Relaxed structures: R-3m NaN3(01-12) on P63/mmc MoSe2(0001)

5 cells of NaN3(01-12) on 10 of MoSe2(0001), with [4-1-3-1] along [5-4-10]; the film is strained by −0.1% and −2.4% in the plane and +3.0% along its normal. The learned potential PET-MAD placed the film on the substrate, for up to three pairs of terminations. DFT then relaxed up to 6 Å on each side of the interface, with the rest of the substrate held and the rest of the film rigid, and the same atoms of each slab alone.

The interface (40 Mo, 105 N, 35 Na and 80 Se atoms), relaxed in r2SCAN+rVV10:
260
Lattice="-1.655 8.5995 0 -9.9299 -5.733 0 0 0 57.6" pbc="T T F"
Se -9.925 -1.911 6.629
Se -6.615 -1.911 6.629
Se -8.27 0.955 6.629
Se -4.96 0.955 6.629
Se -1.65 0.955 6.629
Se -9.925 3.822 6.629
Se -6.615 3.822 6.629
Se -3.305 3.822 6.629
Se -4.96 6.688 6.629
Se -1.65 6.688 6.629
Mo -9.927 -3.823 8.283
Mo -8.272 -0.956 8.283
Mo -4.962 -0.956 8.283
Mo -9.927 1.91 8.283
Mo -6.617 1.91 8.283
Mo -3.307 1.91 8.283
Mo -8.272 4.777 8.283
Mo -4.962 4.777 8.283
Mo -1.652 4.777 8.283
Mo -3.307 7.643 8.283
Se -9.928 -1.913 9.932
Se -6.617 -1.912 9.932
Se -8.273 0.954 9.932
Se -4.963 0.954 9.932
Se -1.653 0.954 9.932
Se -9.928 3.82 9.932
Se -6.617 3.821 9.932
Se -3.308 3.82 9.932
Se -4.963 6.687 9.932
Se -1.653 6.687 9.932
Se -9.93 -3.822 13.217
Se -6.62 -3.822 13.217
Se -8.275 -0.956 13.217
Se -4.965 -0.956 13.217
Se -1.655 -0.956 13.217
Se -9.93 1.911 13.217
Se -6.62 1.911 13.217
Se -3.31 1.911 13.217
Se -4.965 4.777 13.217
Se -1.655 4.778 13.217
Mo -8.275 -4.777 14.876
Mo -9.93 -1.911 14.876
Mo -6.62 -1.911 14.876
Mo -3.31 -1.911 14.876
Mo -8.275 0.955 14.876
Mo -4.965 0.955 14.876
Mo -1.655 0.956 14.876
Mo -6.62 3.822 14.876
Mo -3.31 3.822 14.876
Mo -1.655 6.689 14.876
Se -9.93 -3.822 16.535
Se -6.62 -3.822 16.535
Se -8.275 -0.956 16.535
Se -4.965 -0.956 16.535
Se -1.655 -0.956 16.535
Se -9.93 1.911 16.535
Se -6.62 1.911 16.535
Se -3.31 1.911 16.535
Se -4.965 4.777 16.535
Se -1.655 4.778 16.535
Se -8.275 -4.777 19.78
Se -9.93 -1.911 19.78
Se -6.62 -1.911 19.78
Se -3.31 -1.911 19.78
Se -8.275 0.955 19.78
Se -4.965 0.955 19.78
Se -1.655 0.956 19.78
Se -6.62 3.822 19.78
Se -3.31 3.822 19.78
Se -1.655 6.689 19.78
Mo -9.93 -3.822 21.439
Mo -6.62 -3.822 21.439
Mo -8.275 -0.956 21.439
Mo -4.965 -0.956 21.439
Mo -1.655 -0.956 21.439
Mo -9.93 1.911 21.439
Mo -6.62 1.911 21.439
Mo -3.31 1.911 21.439
Mo -4.965 4.777 21.439
Mo -1.655 4.778 21.439
Se -8.275 -4.777 23.098
Se -9.93 -1.911 23.098
Se -6.62 -1.911 23.098
Se -3.31 -1.911 23.098
Se -8.275 0.955 23.098
Se -4.965 0.955 23.098
Se -1.655 0.956 23.098
Se -6.62 3.822 23.098
Se -3.31 3.822 23.098
Se -1.655 6.689 23.098
Se -6.641 -3.822 26.333
Se -8.301 -0.953 26.334
Se -4.976 -0.948 26.342
Se -9.959 1.916 26.347
Se -6.637 1.914 26.336
Se -3.327 1.919 26.35
Se -9.951 -3.82 26.353
Se -1.674 -0.95 26.355
Se -4.978 4.79 26.35
Se -1.675 4.784 26.353
Mo -8.29 -4.773 28.004
Mo -9.947 -1.907 28.005
Mo -6.64 -1.905 27.983
Mo -3.33 -1.9 28.012
Mo -8.298 0.957 27.987
Mo -4.984 0.962 28.001
Mo -1.679 0.961 28.01
Mo -6.64 3.828 27.99
Mo -3.329 3.827 28.008
Mo -1.677 6.692 28.014
Se -6.629 -3.809 29.64
Se -8.284 -0.95 29.648
Se -6.651 1.915 29.636
Se -9.945 -3.818 29.662
Se -5 -0.949 29.654
Se -1.674 -0.944 29.667
Se -9.941 1.913 29.664
Se -3.335 1.919 29.669
Se -4.991 4.781 29.664
Se -1.669 4.776 29.66
N -9.703 -1.743 32.569
N -3.426 -0.01 32.573
N -2.413 6.295 32.55
N -7.104 -4.042 32.803
N -6.077 2.304 32.759
Na -9.438 -4.091 33.017
N -8.928 -0.967 32.964
Na -5.763 -0.071 32.986
N -2.65 0.77 32.962
Na -8.43 2.208 33.048
Na -2.109 3.95 32.967
Na -4.758 6.238 32.95
N -1.652 7.069 32.976
N -6.286 -3.253 33.059
N -5.267 3.085 33.062
N -5.457 -2.452 33.307
N -8.136 -0.179 33.342
N -1.865 1.563 33.341
N -10.81 2.123 33.394
N -4.447 3.877 33.362
N -1.779 4.359 35.337
N -4.421 6.652 35.327
N -9.108 -3.669 35.387
N -5.42 0.314 35.362
N -8.091 2.6 35.415
Na -5.152 -2.105 35.822
Na -7.809 0.177 35.835
Na -1.55 1.925 35.831
Na -10.477 2.491 35.845
Na -4.165 4.224 35.829
N -8.328 -2.969 35.904
N -4.679 1.043 35.897
N -7.327 3.328 35.916
N -1.026 5.062 35.891
N -3.682 7.365 35.886
N -7.54 -2.265 36.422
N -1.281 -0.517 36.445
N -10.198 0.038 36.444
N -3.932 1.776 36.433
N -6.557 4.061 36.42
N -4.785 -1.405 38.094
N -7.432 0.888 38.094
N -1.143 2.608 38.094
N -10.08 3.181 38.094
N -3.792 4.901 38.094
N -10.202 -2.825 38.815
Na -7.059 -1.959 38.81
N -3.913 -1.105 38.815
Na -0.77 -0.239 38.81
Na -9.707 0.334 38.81
N -6.561 1.188 38.815
Na -3.418 2.054 38.81
N -9.209 3.482 38.815
Na -6.066 4.347 38.81
N -2.92 5.202 38.815
N -9.331 -2.522 39.536
N -3.042 -0.802 39.536
N -5.69 1.491 39.536
N -8.338 3.784 39.536
N -2.049 5.504 39.536
N -6.872 -1.1 41.033
N -0.584 0.619 41.033
N -9.521 1.193 41.033
N -3.232 2.913 41.033
N -5.88 5.206 41.033
Na -9.147 -1.655 41.75
Na -2.858 0.065 41.75
Na -5.506 2.358 41.75
Na -8.154 4.652 41.75
Na -1.865 6.372 41.75
N -9.642 -4.813 41.754
N -6.001 -0.8 41.754
N -8.649 1.493 41.754
N -2.36 3.213 41.754
N -5.008 5.506 41.754
N -8.771 -4.511 42.475
N -5.13 -0.498 42.475
N -7.778 1.796 42.475
N -1.489 3.515 42.475
N -4.137 5.809 42.475
N -6.312 -3.089 43.972
N -8.96 -0.796 43.972
N -2.672 0.924 43.972
N -5.319 3.217 43.972
N -1.679 7.23 43.972
Na -8.587 -3.643 44.689
N -5.441 -2.789 44.693
N -8.089 -0.496 44.693
Na -4.946 0.37 44.689
N -1.8 1.224 44.693
N -10.737 1.797 44.693
Na -7.594 2.663 44.689
N -4.448 3.517 44.693
Na -1.305 4.383 44.689
Na -3.953 6.676 44.689
N -4.57 -2.486 45.414
N -7.218 -0.193 45.414
N -0.929 1.527 45.414
N -9.866 2.1 45.414
N -3.577 3.82 45.414
N -8.072 -3.343 47.061
N -10.72 -1.05 47.061
N -4.431 0.67 47.061
N -7.079 2.963 47.061
N -3.438 6.977 47.061
N -7.308 -2.639 47.608
N -9.956 -0.345 47.608
N -3.667 1.374 47.608
N -6.316 3.668 47.608
N -2.675 7.681 47.608
Na -4.162 -1.783 47.693
Na -6.81 0.51 47.693
Na -0.521 2.23 47.693
Na -9.458 2.803 47.693
Na -3.169 4.523 47.693
N -6.55 -1.938 48.154
N -9.198 0.356 48.154
N -2.909 2.075 48.154
N -5.557 4.369 48.154
N -1.916 8.382 48.154
N -10.107 -3.115 50.161
N -3.818 -1.395 50.161
N -6.466 0.898 50.161
N -9.114 3.191 50.161
N -2.825 4.911 50.161
Na -9.842 -5.523 50.525
Na -6.201 -1.51 50.525
Na -8.849 0.783 50.525
Na -2.56 2.503 50.525
Na -5.208 4.796 50.525
N -9.319 -2.338 50.568
N -3.03 -0.618 50.568
N -5.678 1.675 50.568
N -8.326 3.968 50.568
N -2.038 5.688 50.568
N -8.542 -1.571 50.973
N -2.253 0.149 50.973
N -4.901 2.442 50.973
N -7.549 4.735 50.973
N -1.26 6.455 50.973

The strained slab of R-3m NaN3(01-12) alone (105 N and 35 Na atoms), relaxed in r2SCAN+rVV10:
140
Lattice="-1.655 8.5995 0 -9.9299 -5.733 0 0 0 32" pbc="T T F"
N -7.071 -4.019 6.783
N -9.718 -1.727 6.784
N -3.428 -0.007 6.778
N -6.077 2.287 6.777
N -2.435 6.298 6.781
Na -9.414 -4.081 7.247
N -6.295 -3.252 7.194
N -8.943 -0.96 7.195
Na -5.772 -0.066 7.242
N -2.654 0.76 7.194
Na -8.42 2.226 7.244
N -5.303 3.054 7.193
Na -2.132 3.945 7.247
Na -4.779 6.239 7.244
N -1.661 7.066 7.194
N -5.508 -2.473 7.603
N -8.156 -0.18 7.603
N -1.869 1.538 7.607
N -10.805 2.112 7.605
N -4.517 3.832 7.606
N -9.06 -3.66 9.598
N -5.418 0.355 9.594
N -8.066 2.647 9.595
N -1.779 4.367 9.597
N -4.426 6.661 9.595
N -8.307 -2.952 10.145
Na -5.163 -2.086 10.075
Na -7.81 0.206 10.075
N -4.666 1.062 10.144
Na -1.522 1.926 10.077
Na -10.458 2.499 10.076
N -7.314 3.355 10.145
Na -4.17 4.22 10.076
N -1.025 5.074 10.145
N -3.673 7.368 10.145
N -7.55 -2.239 10.693
N -1.261 -0.521 10.694
N -10.197 0.053 10.694
N -3.909 1.774 10.694
N -6.558 4.068 10.694
N -4.755 -1.395 12.343
N -7.403 0.898 12.343
N -1.114 2.618 12.343
N -10.051 3.191 12.343
N -3.762 4.911 12.343
N -10.172 -2.815 13.064
Na -7.03 -1.949 13.06
N -3.883 -1.095 13.064
Na -0.741 -0.229 13.06
Na -9.678 0.344 13.06
N -6.531 1.198 13.064
Na -3.389 2.064 13.06
N -9.179 3.492 13.064
Na -6.037 4.357 13.06
N -2.89 5.212 13.064
N -9.301 -2.512 13.786
N -3.012 -0.792 13.786
N -5.66 1.501 13.786
N -8.308 3.794 13.786
N -2.019 5.514 13.786
N -6.843 -1.091 15.282
N -0.554 0.629 15.282
N -9.491 1.203 15.282
N -3.202 2.923 15.282
N -5.85 5.216 15.282
N -9.612 -4.803 16.003
Na -9.118 -1.645 15.999
N -5.971 -0.79 16.003
Na -2.829 0.075 15.999
N -8.619 1.503 16.003
Na -5.477 2.369 15.999
N -2.33 3.223 16.003
Na -8.125 4.662 15.999
N -4.978 5.516 16.003
Na -1.836 6.382 15.999
N -8.741 -4.501 16.724
N -5.101 -0.488 16.724
N -7.748 1.806 16.724
N -1.46 3.526 16.724
N -4.107 5.819 16.724
N -6.283 -3.079 18.221
N -8.931 -0.786 18.221
N -2.642 0.934 18.221
N -5.29 3.227 18.221
N -1.649 7.24 18.221
Na -8.558 -3.633 18.938
N -5.411 -2.779 18.942
N -8.059 -0.486 18.942
Na -4.917 0.38 18.938
N -1.77 1.234 18.942
N -10.707 1.807 18.942
Na -7.565 2.673 18.938
N -4.418 3.527 18.942
Na -1.276 4.393 18.938
Na -3.924 6.686 18.938
N -4.54 -2.476 19.663
N -7.189 -0.183 19.663
N -0.899 1.537 19.663
N -9.836 2.11 19.663
N -3.548 3.83 19.663
N -8.042 -3.333 21.31
N -10.69 -1.04 21.31
N -4.401 0.68 21.31
N -7.049 2.973 21.31
N -3.408 6.986 21.31
N -7.279 -2.629 21.858
Na -4.133 -1.773 21.942
N -9.927 -0.335 21.858
Na -6.781 0.52 21.942
N -3.638 1.384 21.858
Na -0.492 2.24 21.942
Na -9.429 2.813 21.942
N -6.286 3.678 21.858
Na -3.14 4.533 21.942
N -2.645 7.691 21.858
N -6.521 -1.928 22.403
N -9.169 0.366 22.403
N -2.88 2.086 22.403
N -5.528 4.379 22.403
N -1.887 8.392 22.403
N -10.078 -3.105 24.41
N -3.789 -1.385 24.41
N -6.437 0.908 24.41
N -9.085 3.201 24.41
N -2.796 4.921 24.41
Na -9.812 -5.513 24.774
N -9.29 -2.328 24.817
Na -6.171 -1.5 24.774
N -3.001 -0.608 24.817
Na -8.819 0.793 24.774
N -5.649 1.685 24.817
Na -2.53 2.513 24.774
N -8.297 3.978 24.817
Na -5.178 4.806 24.774
N -2.008 5.698 24.817
N -8.512 -1.561 25.223
N -2.224 0.159 25.223
N -11.16 0.732 25.223
N -4.872 2.452 25.223
N -7.52 4.745 25.223
